Relaxed structures: P4/mmm MnPd(001) on Pnma Sb2Se3(100)

3 cells of MnPd(001) on 1 of Sb2Se3(100), with [110] along [010]; the film is strained by −0.7% and −3.5% in the plane and +2.3% along its normal. The learned potential PET-MAD placed the film on the substrate, for up to three pairs of terminations. DFT then relaxed up to 6 Å on each side of the interface, with the rest of the substrate held and the rest of the film rigid, and the same atoms of each slab alone.

The interface (24 Mn, 24 Pd, 16 Sb and 24 Se atoms), relaxed in r2SCAN+rVV10:
88
Lattice="3.9915 0 0 0 11.6356 0 0 0 51.84" pbc="T T F"
Se 0.994 2.22 6.761
Sb 2.986 0.526 7.633
Se 2.988 5.281 7.578
Sb 0.992 4.043 8.822
Se 0.998 10.084 8.757
Sb 2.988 7.879 9.739
Se 2.992 1.492 10.011
Se 0.994 6.416 10.842
Sb 0.993 11.212 11.085
Se 2.994 9.385 11.91
Se 0.998 3.567 12.865
Sb 2.994 5.378 13.644
Se 2.994 0.633 13.856
Se 0.998 7.304 14.746
Sb 0.998 1.996 15.026
Sb 2.994 9.64 15.745
Se 2.994 4.331 16.026
Se 0.998 11.002 16.916
Sb 0.998 6.258 17.128
Se 2.994 8.068 17.907
Se 0.998 2.251 18.861
Sb 2.994 0.44 19.641
Se 2.994 5.184 19.853
Se 0.998 10.149 20.742
Sb 0.998 3.822 21.023
Sb 2.994 7.814 21.742
Se 2.994 1.487 22.023
Se 0.998 6.451 22.912
Sb 0.998 11.196 23.124
Se 2.994 9.385 23.903
Se 2.927 3.9 24.523
Sb 0.947 5.628 25.863
Sb 2.92 2.222 26.442
Se 0.925 10.617 26.766
Se 2.931 7.064 27.151
Se 0.932 3.514 27.864
Sb 2.921 9.579 28.186
Sb 2.879 4.886 30.128
Se 0.882 7.825 30.453
Se 0.872 11.572 30.555
Mn 0.88 5.431 32.006
Mn 2.874 7.461 32.001
Mn 0.873 1.768 32.222
Mn 0.874 9.548 32.167
Mn 2.869 11.442 32.168
Mn 2.869 3.512 32.312
Pd 2.87 5.573 33.966
Pd 0.874 7.487 33.972
Pd 2.869 9.421 33.966
Pd 2.869 1.658 34.087
Pd 0.874 3.623 34.073
Pd 0.873 11.371 34.09
Mn 2.869 7.491 35.838
Mn 0.873 1.677 35.902
Mn 2.869 3.639 35.885
Mn 0.874 5.578 35.851
Mn 0.873 9.398 35.855
Mn 2.869 11.334 35.886
Pd 2.869 1.671 37.715
Pd 0.873 3.61 37.715
Pd 2.869 5.55 37.715
Pd 0.873 7.489 37.715
Pd 2.869 9.428 37.715
Pd 0.873 11.367 37.715
Mn 0.873 1.671 39.556
Mn 2.869 3.61 39.556
Mn 0.873 5.55 39.556
Mn 2.869 7.489 39.556
Mn 0.873 9.428 39.556
Mn 2.869 11.367 39.556
Pd 2.869 1.671 41.397
Pd 0.873 3.61 41.397
Pd 2.869 5.55 41.397
Pd 0.873 7.489 41.397
Pd 2.869 9.428 41.397
Pd 0.873 11.367 41.397
Mn 0.873 1.671 43.238
Mn 2.869 3.61 43.238
Mn 0.873 5.55 43.238
Mn 2.869 7.489 43.238
Mn 0.873 9.428 43.238
Mn 2.869 11.367 43.238
Pd 2.869 1.671 45.079
Pd 0.873 3.61 45.079
Pd 2.869 5.55 45.079
Pd 0.873 7.489 45.079
Pd 2.869 9.428 45.079
Pd 0.873 11.367 45.079

The strained slab of P4/mmm MnPd(001) alone (24 Mn and 24 Pd atoms), relaxed in r2SCAN+rVV10:
48
Lattice="3.9915 0 0 0 11.6356 0 0 0 25.92" pbc="T T F"
Mn 0.871 1.665 6.506
Mn 2.866 3.604 6.506
Mn 0.871 5.543 6.506
Mn 2.866 7.483 6.506
Mn 0.871 9.422 6.506
Mn 2.866 11.361 6.506
Pd 2.866 1.665 8.332
Pd 0.871 3.604 8.332
Pd 2.866 5.543 8.332
Pd 0.871 7.482 8.332
Pd 2.866 9.422 8.332
Pd 0.871 11.361 8.332
Mn 0.871 1.665 10.2
Mn 2.867 3.604 10.2
Mn 0.871 5.543 10.2
Mn 2.867 7.482 10.2
Mn 0.871 9.422 10.2
Mn 2.867 11.361 10.2
Pd 2.867 1.665 12.04
Pd 0.871 3.604 12.04
Pd 2.867 5.543 12.04
Pd 0.871 7.482 12.04
Pd 2.867 9.422 12.04
Pd 0.871 11.361 12.04
Mn 0.871 1.665 13.88
Mn 2.867 3.604 13.88
Mn 0.871 5.543 13.88
Mn 2.867 7.482 13.88
Mn 0.871 9.422 13.88
Mn 2.867 11.361 13.88
Pd 2.867 1.665 15.722
Pd 0.871 3.604 15.722
Pd 2.867 5.543 15.722
Pd 0.871 7.482 15.722
Pd 2.867 9.422 15.722
Pd 0.871 11.361 15.722
Mn 0.871 1.665 17.562
Mn 2.867 3.604 17.562
Mn 0.871 5.543 17.562
Mn 2.867 7.482 17.562
Mn 0.871 9.422 17.562
Mn 2.867 11.361 17.562
Pd 2.867 1.665 19.403
Pd 0.871 3.604 19.403
Pd 2.867 5.543 19.403
Pd 0.871 7.482 19.403
Pd 2.867 9.422 19.403
Pd 0.871 11.361 19.403
